Relaxed crystal structures

ThBe2C2 (P-3m1), relaxed in r2SCAN:
{"group": "P-3m1", "cell": {"a": 3.512, "c": 5.647}, "sites": [["Th", "1a", 0, 0, 0], ["C", "2d", "1/3", "2/3", 0.2801], ["Be", "2d", "1/3", "2/3", 0.6008]]}

Na2ThN2 (P-3m1), relaxed in r2SCAN:
{"group": "P-3m1", "cell": {"a": 3.799, "c": 6.317}, "sites": [["Na", "2d", "1/3", "2/3", 0.3808], ["Th", "1a", 0, 0, 0], ["N", "2d", "1/3", "2/3", 0.8055]]}

Pb2OF2 (P-3m1), relaxed in r2SCAN:
{"group": "P-3m1", "cell": {"a": 3.955, "c": 6.427}, "sites": [["Pb", "2d", "1/3", "2/3", 0.2169], ["O", "1a", 0, 0, 0], ["F", "2d", "1/3", "2/3", 0.6248]]}
